Relaxed surfaces of In2O3 (Pbca)

Miller indices refer to the conventional cell with roughly a = 15.9 Å, b = 5.5 Å, c = 5.7 Å. A slab's termination, or an adsorbate's site, needn't be the most stable one. Unless it was free, the lattice is the bulk crystal's, which may come from another functional.

A (411) slab (64 In and 96 O atoms), relaxed in r2SCAN+rVV10:
160
Lattice="7.9081 0 0 -0.5021 22.421 0 0 0 25.6331" pbc="T T F"
O 0.078 3.013 7.126
O 1.616 19.638 7.502
O 0.736 8.904 7.694
O 0.843 14.544 7.779
O 6.789 17.547 7.774
O 6.643 0.471 7.886
O 2.994 2.132 7.939
O 6.988 11.923 7.876
O 6.85 6.221 8
O 4.556 10.362 8.032
O 4.448 15.922 7.975
O 3.133 7.532 8.087
In 0.845 1.497 8.195
In 4.942 1.458 8.382
In 0.96 7.017 8.455
In 2.712 9.599 8.516
In 6.816 15.565 8.549
In 7.246 4.225 8.568
In 5.057 7.056 8.628
In 7.067 9.987 8.647
In 4.845 17.901 8.634
In 0.715 18.215 8.639
In 5.025 12.288 8.726
In 0.857 12.695 8.701
In 2.552 15.482 8.703
In 3.165 4.028 8.834
In 2.606 20.834 8.766
In 6.627 21.107 8.8
O 4.75 20.076 8.897
O 5.261 3.456 8.988
O 0.723 22.007 8.993
O 1.386 5.045 9.056
O 3.017 12.798 9.159
O 2.854 17.761 9.439
O 1.072 10.699 9.579
O 0.596 16.337 9.626
O 5.876 14.061 9.72
O 4.089 0.13 9.812
O 6.167 8.409 9.787
O 0.196 2.595 9.978
O 4.125 5.745 10.038
O -0.344 19.52 9.985
O 5.981 11.24 10.393
O 5.778 16.97 10.366
O 1.032 7.585 10.55
O 3.25 9.182 10.621
O 0.667 13.404 10.722
O 2.896 15.088 10.738
O 3.018 3.321 10.835
O 7.027 5.115 10.789
O 2.456 20.269 10.848
O 6.408 21.889 10.828
In 1.063 4.211 11.239
In 5.13 4.199 11.212
In 4.513 21.048 11.188
In 0.555 21.091 11.245
In 2.705 12.96 11.328
In 3.027 7.124 11.38
In 5.156 9.636 11.433
In 4.889 15.383 11.384
In 3.338 1.357 11.502
In 7.063 7.168 11.465
In 1.249 9.691 11.451
In 6.686 12.908 11.47
In 2.872 18.232 11.509
In 7.349 1.425 11.561
In 0.901 15.465 11.557
In 6.806 18.285 11.626
O 5.396 2.168 11.836
O 1.439 0.589 11.973
O 4.861 19.158 11.97
O 0.924 17.533 12.091
O 4.992 7.545 12.185
O 4.618 13.319 12.169
O 7.234 9.282 12.264
O 6.864 15.022 12.363
O 2.188 5.523 12.483
O 1.983 11.365 12.544
O 0.231 3.058 12.848
O 3.848 16.705 12.785
O 3.783 22.223 12.776
O -0.206 19.962 12.857
O 2.097 8.398 13.089
O 1.892 14.241 13.15
O 5.124 4.742 13.27
O 4.754 10.482 13.369
O 6.996 12.218 13.449
O 3.156 2.231 13.542
O 7.37 6.444 13.464
O 7.126 0.606 13.663
O 2.641 19.175 13.66
O 6.592 17.596 13.797
In 5.181 1.478 14.007
In 1.208 1.532 14.124
In 3.178 4.298 14.076
In 4.638 18.338 14.072
In 0.742 18.406 14.131
In 7.099 4.38 14.249
In 5.301 6.856 14.163
In 2.831 10.072 14.182
In 6.832 10.127 14.201
In 4.924 12.596 14.169
In 1.374 6.803 14.305
In 1.053 12.64 14.253
In 3.017 15.553 14.395
In 6.857 15.565 14.422
In 3.023 21.094 14.388
In 6.973 21.136 14.445
O 4.961 14.648 14.844
O 1.061 16.442 14.798
O 5.078 20.295 14.805
O 1.121 21.916 14.785
O 1.184 4.675 14.895
O 3.413 6.36 14.911
O 0.829 10.581 15.012
O 3.048 12.178 15.083
O 6.007 8.523 15.24
O 6.21 2.794 15.267
O 4.423 0.243 15.648
O -0.046 14.019 15.595
O 3.884 17.169 15.655
O 5.82 11.355 15.846
O -0.009 19.634 15.821
O 6.112 5.702 15.913
O 3.484 3.427 16.007
O 3.008 9.065 16.054
O 1.226 2.002 16.194
O 1.063 6.966 16.474
O 2.694 14.718 16.577
O 6.727 16.308 16.645
O 2.854 20.178 16.64
O 6.736 22.109 16.736
In 0.915 15.736 16.799
In 4.859 21.078 16.833
In 1.527 4.281 16.93
In 3.223 7.069 16.932
In 6.963 7.476 16.907
In 0.972 21.35 16.867
In 3.364 1.549 16.994
In 7.142 1.862 16.999
In 4.921 9.776 16.986
In 6.931 12.707 17.005
In 5.172 4.198 17.085
In 1.368 10.164 17.117
In 4.741 15.538 17.065
In 3.119 12.746 17.178
In 7.045 18.306 17.251
In 3.235 18.266 17.438
O 0.947 12.231 17.546
O 7.431 9.401 17.601
O 5.138 13.543 17.633
O 7.54 3.842 17.658
O 1.086 17.632 17.694
O 5.344 19.292 17.747
O 5 7.84 17.757
O 5.199 2.216 17.859
O 3.236 5.219 17.854
O 3.344 10.86 17.939
O 2.463 0.126 18.131
O 4.001 16.751 18.507

A (221) slab (80 In and 120 O atoms), relaxed in r2SCAN+rVV10:
200
Lattice="12.6224 0 0 2.3987 16.6529 0 0 0 25.8632" pbc="T T F"
O 14.274 15.706 7.27
O 2.803 3.124 7.364
O 6.553 4.241 7.414
O 5.374 16.543 7.381
O 11.709 2.976 7.695
In 4.891 3.154 7.656
O 2.193 12.831 7.724
O 10.713 8.621 7.808
In 3.643 15.439 7.816
In 11.574 1.015 7.914
O 9.16 11.593 7.931
O 7.963 14.071 7.917
O 11.311 15.148 7.889
In 2.338 5.005 8.106
O 1.792 6.953 8.145
In 9.314 7.191 8.102
O 3.66 9.858 8.143
O 6.058 11.302 8.059
In 10.009 13.531 8.061
O 4.965 7.31 8.194
In 5.778 9.273 8.21
In 13.554 11.35 8.168
In 4.058 11.922 8.33
O 11.955 12.602 8.435
O 4.839 13.894 8.363
O 7.802 8.592 8.522
In 7.057 15.794 8.483
O 7.803 1.502 8.612
In 12.43 7.607 8.58
In 13.26 14.377 8.643
O 4.822 1.419 8.736
In 8.198 3.497 8.654
O 11.11 5.943 8.738
O 13.441 9.448 8.66
In 2.622 1.431 8.842
O 8.265 5.656 8.905
O 0.742 0.567 9.003
In 6.054 5.746 9.029
O 4.207 4.641 9.089
In 9.662 10.004 9.1
In 7.526 12.282 9.153
In 3.283 8.088 9.349
In 10.927 16.342 9.549
In 11.961 3.848 9.55
O 10.546 0.491 9.656
O 1.263 4.639 9.836
O 8.75 16.027 9.945
O 9.828 3.614 10.019
O 2.486 14.654 10.149
O 5.679 16.104 10.137
O 6.718 3.688 10.224
O 9.548 13.175 10.181
In 6.352 1.561 10.263
O 5.413 9.087 10.32
O 13.553 11.937 10.487
O 3.955 12.113 10.458
In 4.807 14.19 10.463
O 12.087 14.622 10.526
In 9.876 5.744 10.565
O 9.487 7.855 10.595
O 11.154 10.348 10.568
O 8.122 10.49 10.566
O 12.517 7.806 10.719
In 11.442 12.504 10.744
O 2.746 2.24 10.804
In 7.355 8.408 10.808
In 13.311 9.866 10.762
O 6.732 13.38 10.799
In 14.755 16.623 10.867
O 12.205 2.243 11.031
In 3.336 4.26 10.999
O 3.142 6.479 11.036
O 6.339 6.485 11.017
O 2.627 9.201 11.074
O 8.204 0.998 11.378
In 10.046 1.976 11.363
In 8.459 14.51 11.441
O 11.686 5.13 11.527
In 0.959 6.151 11.496
In 4.438 10.402 11.607
In 2.366 12.893 11.706
In 3.526 0.4 11.992
In 10.922 8.667 12.022
O 5.442 1.295 12.117
In 6.976 4.614 12.096
O 1.314 0.175 12.321
In 1.156 2.448 12.393
O 4.827 4.426 12.43
O 8.897 5.431 12.357
O 10.834 0.226 12.457
In 4.734 6.716 12.546
O 4.304 13.916 12.517
O 1.816 4.449 12.579
In 12.158 15.039 12.588
In 8.207 10.839 12.659
O 12.823 9.698 12.841
O 6.029 11.113 12.836
O 9.979 15.278 12.754
O 7.552 8.699 12.935
O 11.561 12.817 12.85
O 6.84 15.317 12.928
O 2.831 11.199 13.013
O 8.363 12.903 13.027
O 14.191 14.317 13.023
O 4.413 8.738 13.109
In 6.185 13.177 13.204
In 7.259 0.647 13.317
O 10.178 2.914 13.284
In 2.234 8.976 13.275
O 10.088 10.1 13.346
O 7.166 2.937 13.433
O 1.16 7.137 13.406
O 3.096 1.932 13.506
In 10.837 4.915 13.47
O 10.679 7.188 13.542
O 6.551 6.068 13.746
In 5.018 2.749 13.767
In 3.47 15.349 13.841
In 8.468 6.963 13.871
In 12.026 11.123 14.157
O 12.93 2.233 14.336
In 9.954 13.614 14.257
In 11.034 1.212 14.368
In 5.933 9.506 14.422
In 1.947 5.387 14.5
O 3.789 6.365 14.485
O 5.654 0.878 14.846
O 8.851 0.884 14.827
O 12.411 5.12 14.832
O 11.765 14.815 14.789
In 8.658 3.103 14.864
In 12.259 7.393 14.997
O 9.247 5.123 15.059
O 7.66 10.636 15.064
In 2.949 11.512 15.119
In 13.703 14.15 15.102
In 7.037 15.608 15.055
O 14.497 16.21 15.144
In 2.118 1.619 15.298
O 2.305 9.394 15.337
O 6.27 13.526 15.298
O 3.238 13.668 15.296
O 4.905 16.161 15.268
In 9.585 9.826 15.401
O 10.437 11.903 15.406
O 13.461 12.079 15.376
O 8.979 14.929 15.544
O 5.275 3.675 15.639
In 5.641 5.802 15.6
O 8.713 7.912 15.727
O 11.906 9.361 15.714
O 4.844 10.841 15.682
O 2.166 3.749 15.844
O 5.642 7.989 15.918
O 10.73 2.724 16.027
O 1.447 6.872 16.208
In 12.654 3.515 16.313
In 3.465 7.674 16.315
In 11.109 15.928 16.515
In 6.866 11.734 16.71
In 5.939 1.617 16.834
O 7.786 2.722 16.775
In 4.73 14.012 16.763
O 11.251 6.796 16.86
O 3.728 1.707 16.958
In 9.371 5.932 17.021
O 0.883 1.42 17.126
O 7.171 5.944 17.127
In 3.796 3.866 17.209
In 13.754 9.639 17.22
O 13.574 14.568 17.203
O 4.191 5.861 17.251
O 6.59 15.424 17.341
In 14.584 16.409 17.283
In 7.335 8.222 17.38
O 2.437 11.414 17.428
O 9.553 10.122 17.5
In 10.334 12.094 17.533
O 7.029 0.053 17.669
O 10.201 0.41 17.718
In 13.46 12.666 17.695
O 10.732 14.158 17.72
In 8.614 14.743 17.653
In 2.68 0.172 17.761
In 9.656 2.358 17.757
In 4.383 10.485 17.802
O 8.334 12.714 17.804
In 13.041 6.348 17.949
O 6.429 9.945 17.946
O 5.232 12.423 17.933
In 10.749 8.577 18.047
O 3.081 8.867 17.974
O 12.199 11.185 18.139
O 3.679 15.395 18.055
In 7.102 4.209 18.207
O 12.906 4.387 18.168
O 5.44 3.122 18.449
O 9.19 4.239 18.499
O 9.018 7.473 18.482
O 12.74 8.31 18.593

A (100) slab (16 In and 24 O atoms), relaxed in r2SCAN+rVV10:
40
Lattice="5.5024 0 0 0 5.68 0 0 0 28.7082" pbc="T T F"
O 0.802 0.558 7.203
O 1.949 3.398 7.203
In 2.628 1.45 7.566
In 0.123 4.29 7.566
O 4.384 2.72 8.259
O 3.869 5.56 8.259
In 5.485 1.155 9.195
In 2.768 3.995 9.195
O 1.936 1.93 9.596
O 0.815 4.77 9.596
O 4.698 0.931 11.17
O 3.556 3.771 11.17
In 2.756 1.708 11.517
In 5.497 4.548 11.517
O 1.616 0.165 12.388
O 1.135 3.005 12.388
In 0.019 1.404 13.271
In 2.733 4.244 13.271
O 3.539 2.176 13.58
O 4.715 5.016 13.58
O 0.788 2.176 15.128
O 1.964 5.016 15.128
In 2.77 1.404 15.437
In 5.484 4.244 15.437
O 4.367 0.165 16.32
O 3.887 3.005 16.32
In 0.005 1.708 17.191
In 2.746 4.548 17.191
O 1.947 0.931 17.538
O 0.804 3.771 17.538
O 4.687 1.93 19.112
O 3.567 4.77 19.112
In 2.734 1.155 19.513
In 0.017 3.995 19.513
O 1.633 2.72 20.449
O 1.118 5.56 20.449
In 5.379 1.45 21.142
In 2.874 4.29 21.142
O 3.554 0.558 21.505
O 4.7 3.398 21.505

A (312) slab (80 In and 120 O atoms), relaxed in r2SCAN+rVV10:
200
Lattice="12.3842 0 0 2.2845 17.6101 0 0 0 27.8871" pbc="T T F"
O 1.628 6.6 7.488
O 7.775 9.683 7.794
O 1.868 3.07 7.938
In 12.241 7.492 7.917
O 10.225 10.882 8.018
O 3.744 9.628 8.098
In 5.798 9.635 8.226
In 8.269 11.767 8.17
O 5.518 7.39 8.295
O 6.158 11.962 8.336
In 3.365 7.48 8.445
O 12.962 9.311 8.431
O 10.357 7.384 8.6
O 11.462 4.644 8.747
In 1.241 4.815 8.683
O 8.962 13.673 8.748
O 12.367 1.147 9.084
In 11.939 11.047 9.142
In 11.108 2.715 9.224
In 9.409 9.192 9.161
In 2.021 1.914 9.602
O 3.094 5.561 9.619
In 6.988 6.67 9.557
O 4.129 2.245 9.778
O 8.562 5.376 9.78
In 5.599 13.226 9.84
In 8.291 15.327 9.777
O 7.183 16.976 10.009
O 9.357 2.182 10.097
In 3.38 10.412 10.114
In 4.553 4.213 10.22
O 12.785 6.551 10.233
O 8.494 11.021 10.221
In 10.614 6.003 10.309
O 2.854 8.273 10.323
O 5.435 9.57 10.337
O 11.467 12.686 10.426
O 8.074 8.162 10.542
In 13.149 8.651 10.535
O 11.108 9.57 10.504
O 13.705 10.815 10.487
O 4.734 15.034 10.509
O 12.45 16.804 10.471
O 13.894 13.9 10.625
In 14.44 17.338 10.589
O 1.142 3.655 10.715
In 12.046 14.836 10.847
In 5.644 1.259 10.862
O 4.107 12.251 10.882
In 9.405 12.798 10.859
O 7.316 13.744 10.895
O 1.792 0.321 11.013
O 5.567 6.096 11.031
O 6.314 3.353 11.105
In 8.393 3.761 11.108
O 9.92 14.986 11.111
O 7.349 0.277 11.432
In 7.142 9.997 11.464
In 5.688 16.653 11.548
In 2.03 5.515 11.614
In 4.568 7.962 11.633
In 9.39 0.783 11.791
O 10.486 4.363 11.765
In 3.219 14.252 11.771
In 13.127 12.272 11.905
O 11.549 1.213 12.07
O 3.791 4.306 12.213
O 10.411 7.223 12.195
In 12.188 3.228 12.339
O 3.593 9.843 12.389
O 2.31 16.108 12.415
O 4.351 0.926 12.516
O 12.861 8.535 12.589
In 10.825 9.47 12.569
In 8.335 7.387 12.673
O 6.318 8.349 12.745
O 7.958 5.276 12.751
O 3.083 6.965 12.813
O 6.5 11.535 12.79
O 7.368 15.826 12.821
In 9.472 16.268 12.791
O 8.659 2.521 12.944
In 5.86 4.911 12.904
O 8.765 9.604 12.893
O 9.074 12.744 12.925
O 12.236 14.145 12.922
In 4.394 11.676 13.041
In 7.052 13.736 13.022
O 2.422 12.656 13.097
O 0.677 5.079 13.221
O 11.749 11.299 13.22
O 4.911 13.881 13.277
In 0.819 0.34 13.373
O 11.476 16.892 13.421
O 1.471 2.326 13.467
In 3.565 2.646 13.494
In 11.991 6.861 13.73
In 2.239 8.879 13.675
O 4.834 16.782 13.669
In 9.6 4.289 13.906
In 13.204 15.741 13.981
O 5.587 3.249 14.218
In 8.181 11.151 14.212
In 10.814 13.17 14.157
O 6.664 0.095 14.42
In 6.855 17.385 14.393
In 7.317 2.08 14.514
O 11.328 3.138 14.467
O 5.51 6.149 14.61
O 11.056 8.732 14.667
O 9.743 14.952 14.666
O 7.998 7.374 14.79
In 6.026 8.354 14.846
In 3.369 6.294 14.865
O 14.145 17.509 14.943
O 10.568 5.886 14.965
O 1.347 7.286 14.962
O 1.655 10.427 14.994
In 4.561 15.12 14.983
In 0.948 3.762 15.096
O 3.052 4.204 15.066
O 3.92 8.496 15.097
O 4.102 11.682 15.142
O 7.337 13.065 15.074
O 2.462 14.754 15.136
In 2.085 12.644 15.215
In 11.979 10.561 15.318
O 9.944 11.495 15.298
O 3.785 1.494 15.371
O 8.11 3.923 15.472
O 6.827 10.187 15.499
In 10.616 16.803 15.549
O 12.393 12.808 15.692
O 6.63 15.724 15.674
O 8.971 1.207 15.818
In 9.677 7.758 15.982
In 11.13 1.638 16.097
In 7.201 5.779 16.116
O 12.319 15.668 16.122
In 4.733 3.377 16.339
In 5.853 12.069 16.254
In 8.391 14.515 16.273
In 3.278 10.034 16.423
O 0.787 2.144 16.455
O 12.885 5.045 16.776
In 14.411 16.27 16.779
O 4.107 16.677 16.782
O 6.344 2.1 16.874
O 4.853 13.935 16.856
In 2.492 1.162 17.025
In 10.759 5.195 17.04
O 3.104 6.286 16.992
In 1.015 7.233 17.028
O 6.313 7.779 17.005
O 9.278 16.375 17.172
In 8.365 2.692 17.298
O 8.911 6.13 17.262
O 2.346 11.868 17.345
O 10.355 3.227 17.416
O 5.687 4.996 17.379
O 9.1 9.216 17.4
O 11.696 10.461 17.383
In 9.656 11.38 17.352
O 11.337 7.344 17.461
O 4.985 10.461 17.55
O 7.566 11.758 17.564
In 12.191 14.028 17.578
O 1.927 9.009 17.667
O 10.02 13.48 17.654
In 5.867 15.818 17.667
O 11.163 0.238 17.79
In 7.041 9.618 17.773
O 3.238 3.055 17.878
In 4.822 6.805 18.047
O 4.007 0.176 18.109
In 2.129 4.703 18.11
O 14.243 14.654 18.107
In 6.115 0.506 18.285
In 3.432 13.36 18.33
O 7.327 14.469 18.268
In 10.865 8.984 18.746
In 13.396 10.838 18.726
In 11.696 17.316 18.663
O 8.153 1.273 18.803
O 1.458 6.357 19.139
O 11.342 15.387 19.14
In 9.179 15.216 19.204
O 12.448 12.646 19.287
In 7.056 12.551 19.442
O 9.843 10.72 19.456
O 4.263 8.069 19.552
O 4.903 12.641 19.592
In 2.151 8.263 19.718
In 4.622 10.395 19.661
O 6.676 10.403 19.789
O 12.58 9.149 19.869
O 8.553 16.961 19.949
In 10.564 12.539 19.97
O 2.645 10.347 20.093
O 8.792 13.431 20.4

A (100) slab (16 In and 24 O atoms), relaxed in r2SCAN+rVV10:
40
Lattice="5.5024 0 0 0 5.68 0 0 0 28.5725" pbc="T T F"
O 4.691 2.012 7.202
O 3.562 4.852 7.202
In 2.864 1.117 7.533
In 5.389 3.957 7.533
O 1.629 2.682 8.21
O 1.123 5.522 8.21
In 0.024 1.436 9.182
In 2.727 4.276 9.182
O 3.52 0.68 9.592
O 4.734 3.52 9.592
O 0.772 0.694 11.046
O 1.979 3.534 11.046
In 2.762 1.467 11.407
In 5.491 4.307 11.407
O 4.368 2.715 12.329
O 3.886 5.555 12.329
In 5.498 1.16 13.166
In 2.755 4 13.166
O 1.935 1.949 13.447
O 0.816 4.789 13.447
O 4.687 0.891 15.126
O 3.567 3.731 15.126
In 2.747 1.68 15.407
In 0.004 4.52 15.407
O 1.616 0.125 16.243
O 1.135 2.965 16.243
In 0.011 1.373 17.166
In 2.74 4.213 17.166
O 3.523 2.146 17.526
O 4.73 4.986 17.526
O 0.769 2.16 18.98
O 1.982 5 18.98
In 2.775 1.404 19.391
In 5.479 4.244 19.391
O 4.38 0.158 20.363
O 3.874 2.998 20.363
In 0.113 1.723 21.039
In 2.638 4.563 21.039
O 1.94 0.828 21.37
O 0.811 3.668 21.37

A (112) slab (80 In and 120 O atoms), relaxed in r2SCAN+rVV10:
200
Lattice="12.3842 0 0 4.8896 16.0986 0 0 0 26.7232" pbc="T T F"
O 4.173 7.13 6.944
O 10.853 8.432 6.963
O 4.032 0.023 7.337
In 8.214 14.117 7.335
O 10.139 13.169 7.441
O 6.105 14.399 7.393
O 2.418 3.673 7.576
O 7.65 12.047 7.59
In 5.72 8.121 7.703
In 11.953 9.914 7.707
In 3.405 1.923 7.868
O 15.984 12.197 7.868
In 3.348 5.596 7.988
O 7.64 8.779 8.027
In 5.659 12.165 7.955
O 7.629 3.546 8.062
In 9.588 3.993 8.198
O 13.82 9.041 8.207
O 12.779 11.718 8.231
O 11.437 4.745 8.403
In 9.565 8.01 8.51
O 5.196 9.988 8.529
In 11.859 13.656 8.462
In 5.576 16.025 8.493
O 12.241 1.864 8.609
In 15.471 10.186 8.738
O 5.004 4.704 8.774
O 8.915 5.95 8.901
In 7.152 1.719 8.981
In 9.304 11.891 9.041
O 9.01 0.797 9.055
In 13.181 3.752 9.066
O 5.044 1.94 9.223
In 6.905 5.431 9.245
O 10.344 10.059 9.203
O 11.447 15.636 9.188
O 2.409 0.729 9.357
O 1.804 5.816 9.384
O 8.449 14.004 9.505
In 15.673 13.419 9.62
In 9.389 15.872 9.607
O 6.007 7.338 9.687
O 13.604 13.831 9.787
O 16.474 15.4 9.79
In 13.409 7.771 9.861
O 11.282 7.46 9.989
In 7.013 9.469 10.017
O 5.374 12.651 10.009
In 10.735 1.436 10.082
O 9.805 3.372 10.245
O 11.031 12.666 10.204
In 10.712 5.493 10.448
O 15.14 11.404 10.404
In 13.009 11.675 10.414
O 3.002 8.563 10.464
O 2.508 3.268 10.57
In 4.636 3.606 10.563
O 7.956 11.295 10.63
O 8.713 8.392 10.701
In 13.11 15.664 10.743
O 6.645 4.42 11.044
In 7.091 13.38 10.977
O 12.402 4.417 11.11
O 12.79 9.656 11.063
O 7.305 1.647 11.16
In 10.662 9.296 11.213
In 4.646 7.54 11.295
In 2.132 1.322 11.397
O 4.165 0.354 11.595
O 12.387 1.54 11.626
In 1.989 5.174 11.648
O 4.073 5.507 11.621
O 5.588 9.567 11.632
In 4.558 11.461 11.682
O 9.898 0.287 11.794
In 8.361 3.402 11.818
O 6.496 15.246 11.808
O 15.955 13.508 11.9
O 13.547 7.095 12.028
In 16.783 15.437 12.025
O 9.319 5.444 12.06
In 10.816 13.2 12.209
O 11.732 15.13 12.29
In 14.488 9.14 12.417
O 12.853 12.293 12.448
O 8.745 13.437 12.448
In 8.39 7.3 12.467
O 10.369 10.971 12.573
In 5.901 1.08 12.66
O 4.851 2.964 12.663
O 6.311 7.013 12.709
O 6.271 12.224 12.688
In 12.083 3.228 12.91
In 8.262 11.267 12.865
O 10.436 8.078 12.976
In 5.724 5.002 13.057
O 9.983 2.881 13.206
O 15.511 10.877 13.172
O 3.813 8.11 13.294
In 8.188 15.3 13.311
O 1.717 4.032 13.429
In 14.617 12.941 13.412
O 7.932 9.262 13.517
O 2.404 1.266 13.551
O 7.479 4.065 13.747
In 12.191 7.14 13.666
In 5.832 8.914 13.813
In 9.653 0.875 13.858
O 11.604 5.13 14.014
O 16.534 16.017 14.035
O 13.064 9.178 14.061
In 12.014 11.062 14.063
O 7.546 1.172 14.15
In 3.427 3.002 14.306
In 9.525 4.843 14.256
O 14.059 14.805 14.275
O 9.951 15.948 14.275
O 11.073 13.111 14.433
In 11.988 15.041 14.514
O 4.368 5.047 14.696
O 8.596 6.698 14.663
In 6.022 12.804 14.698
O 6.85 14.733 14.823
In 9.554 8.74 14.905
O 8.017 11.856 14.929
O 16.308 12.995 14.916
In 0.972 0.681 15.041
O 12.327 2.575 15.091
O 13.842 6.635 15.102
In 3.542 6.969 15.075
O 5.528 10.603 15.098
O 13.75 11.788 15.129
In 3.398 10.821 15.327
In 13.269 4.603 15.428
In 7.253 2.847 15.51
O 5.513 7.726 15.613
O 10.61 10.495 15.563
O 5.125 2.487 15.661
O 11.27 7.722 15.679
In 15.713 14.861 15.746
O 9.202 3.75 16.022
In 9.695 12.577 15.98
O 9.959 0.847 16.093
In 13.279 8.536 16.16
O 3.023 8.874 16.153
In 4.906 0.468 16.309
O 2.775 0.738 16.319
O 2.529 3.58 16.259
In 7.203 6.65 16.275
O 8.11 8.77 16.478
O 11.774 15.575 16.519
In 7.18 10.707 16.641
In 10.902 2.673 16.706
O 6.633 4.683 16.734
O 5.046 15.59 16.714
In 4.506 4.372 16.863
O 6.331 12.841 16.933
O 9.201 14.41 16.936
O 11.908 4.805 17.037
In 13.415 12.369 17.116
In 7.131 14.822 17.103
O 14.356 14.238 17.218
O 3.726 6.327 17.339
O 15.506 11.413 17.366
O 7.571 2.083 17.521
In 11.01 6.711 17.478
O 12.871 10.203 17.5
O 11.358 12.605 17.535
In 8.611 0.251 17.682
In 4.734 8.39 17.657
In 10.763 10.423 17.742
O 8.905 11.346 17.668
O 9 6.193 17.822
O 12.911 7.438 17.95
In 2.444 1.957 17.986
O 5.674 10.278 18.114
O 12.719 2.154 18.194
In 8.35 4.132 18.213
In 4.845 12.217 18.23
O 6.478 7.397 18.32
In 10.945 14.585 18.261
O 5.136 0.425 18.493
O 4.095 3.101 18.516
In 8.327 8.149 18.525
O 10.275 3.364 18.696
In 2.183 6.546 18.735
O 10.286 8.596 18.661
In 17.146 16.076 18.769
In 14.51 10.219 18.855
O 6.821 16.044 18.855
In 5.962 2.228 19.016
In 12.195 4.022 19.02
O 10.265 0.096 19.133
O 3.113 8.469 19.147
O 4.316 13.842 19.33
O 12.665 15.072 19.282
O 13.883 12.119 19.387
In 14.591 14.124 19.388
O 7.062 3.71 19.76
O 13.742 5.013 19.78

A (101) slab (32 In and 48 O atoms), relaxed in r2SCAN+rVV10:
80
Lattice="5.5024 0 0 0 16.8837 0 0 0 26.1231" pbc="T T F"
O 3.427 5.568 7.175
In 2.817 7.646 7.7
In 5.269 5.824 8.146
O 4.799 7.876 8.065
O 0.63 3.832 8.263
O 1.804 9.274 8.39
O 4.716 10.74 8.774
In 2.547 4.525 8.874
O 1.605 6.485 8.936
O 2.023 12.592 9.176
In 5.367 2.291 9.378
In 0.028 12.477 9.372
O 4.722 0.324 9.535
In 2.797 10.692 9.565
O 4.477 14.161 9.554
O 3.356 2.731 9.664
In 0.062 8.998 9.714
O 4.187 5.624 9.949
O 1.927 15.635 9.979
In 2.797 0.539 10.302
In 5.494 15.58 10.687
O 3.553 8.938 10.796
In 2.777 13.792 10.815
O 1.166 1.86 10.936
In 2.68 6.989 10.875
O 1.855 4.872 11.03
O 1.104 10.47 11.081
O 0.684 7.582 11.308
O 3.683 11.831 11.408
In 5.452 5.464 11.629
In 2.759 3.172 11.823
O 0.829 13.631 11.811
O 3.858 15.103 12.204
O 3.512 1.071 12.267
O 4.719 3.631 12.426
In 2.751 10.092 12.545
In 0.026 11.76 12.489
O 3.88 6.646 12.573
O 0.809 16.457 12.638
In 0.044 1.527 12.82
In 5.458 8.027 13.303
O 4.694 9.981 13.485
O 1.623 2.908 13.55
In 5.476 14.678 13.634
In 2.751 16.346 13.578
O 0.783 5.923 13.697
O 1.99 8.483 13.856
O 1.645 11.335 13.919
In 2.744 6.382 14.3
O 4.673 12.807 14.312
In 0.05 4.09 14.494
O 1.82 14.607 14.715
O 4.819 1.972 14.815
O 4.398 15.968 15.042
O 3.648 4.682 15.093
In 2.823 2.565 15.248
O 4.336 7.694 15.188
O 1.95 0.616 15.327
In 2.726 12.646 15.308
In 0.008 10.857 15.436
In 2.706 9.015 15.821
O 3.576 10.803 16.144
O 1.315 3.93 16.174
In 5.441 0.557 16.409
O 2.146 6.823 16.459
O 0.78 9.231 16.588
O 1.025 12.277 16.57
In 2.705 15.746 16.558
In 0.135 7.264 16.745
In 5.474 13.961 16.751
O 3.48 13.846 16.947
O 3.897 3.069 17.187
In 2.955 5.029 17.249
O 0.786 15.698 17.349
O 3.699 0.28 17.733
O 4.872 5.722 17.86
In 0.234 3.73 17.977
O 0.704 1.678 18.058
In 2.686 1.909 18.423
O 2.076 3.986 18.948
